Relaxed point defects in Hf5Al2C3 (R-3m)

Each is one defect in a periodic cell, named by the atoms that it adds and removes. Nearby atoms may have rearranged, and its site needn't be the most stable one. Unless it was free, the lattice is the bulk crystal's, which may come from another functional.

One interstitial C atom (Al14C22Hf35), relaxed in r2SCAN with the lattice free:
71
Lattice="-8.197 -2.8395 0 14.7546 -2.8395 0 24.591 -4.7325 16.9818" pbc="T T T"
Hf -1.637 -2.839 0.007
Hf 4.919 -2.84 0.007
Hf 8.2 -2.841 0.007
Hf 11.478 -2.84 0.006
C 0.002 -3.787 1.384
C 3.28 -3.784 1.383
C 6.56 -3.787 1.384
C 9.837 -3.789 1.383
C 13.12 -3.787 1.383
C 1.642 -0.947 1.372
C 4.92 -0.947 1.384
Hf 1.644 -4.73 2.558
Hf 4.922 -4.737 2.558
Hf 8.198 -4.735 2.561
Hf 11.474 -4.733 2.558
Hf 14.759 -4.733 2.561
Hf 3.28 -1.892 2.561
Hf 6.56 -1.894 2.568
Al 6.548 -5.674 4.904
Al 9.849 -5.672 4.904
Al 13.104 -5.663 4.905
Al 16.398 -5.693 4.904
Al 4.913 -2.86 4.905
Al 8.22 -2.836 4.905
Al 11.478 -2.84 4.914
Hf 8.199 -4.731 7.221
Hf 14.755 -4.735 7.221
Hf 18.038 -4.734 7.221
Hf 21.314 -4.733 7.218
Hf 4.908 -4.741 7.252
Hf 11.478 -4.719 7.252
Hf 24.606 -4.74 7.252
C 11.48 -6.624 8.468
C 14.758 -6.629 8.468
C 18.036 -6.622 8.498
C 21.312 -6.625 8.468
C 9.835 -3.788 8.498
C 13.121 -3.789 8.498
C 16.396 -3.787 8.458
Hf 6.575 -5.681 9.717
Hf 9.83 -5.692 9.717
Hf 13.126 -5.691 9.723
Hf 16.39 -5.666 9.717
Hf 19.681 -5.667 9.723
Hf 22.94 -5.681 9.723
Hf 26.233 -5.68 9.885
Al 26.219 -7.739 12.067
Al 22.957 -7.607 12.062
Al 16.259 -7.477 12.067
Al 19.826 -7.502 12.067
C 26.233 -5.68 12.093
Al 14.785 -4.713 12.062
Al 18.005 -4.719 12.062
Al 21.314 -4.733 12.066
Hf 26.233 -5.68 14.292
Hf 24.585 -8.527 14.431
Hf 27.881 -8.527 14.428
Hf 16.393 -5.668 14.431
Hf 19.678 -5.668 14.428
Hf 22.942 -5.683 14.428
Hf 29.523 -5.683 14.431
C 26.235 -9.463 15.604
C 29.512 -9.469 15.604
C 18.036 -6.619 15.58
C 21.311 -6.625 15.604
C 24.587 -6.63 15.58
C 27.879 -6.63 15.58
C 31.151 -6.626 15.611
Hf 19.666 -7.576 16.967
Hf 26.234 -7.564 16.967
Hf 24.6 -4.739 16.967
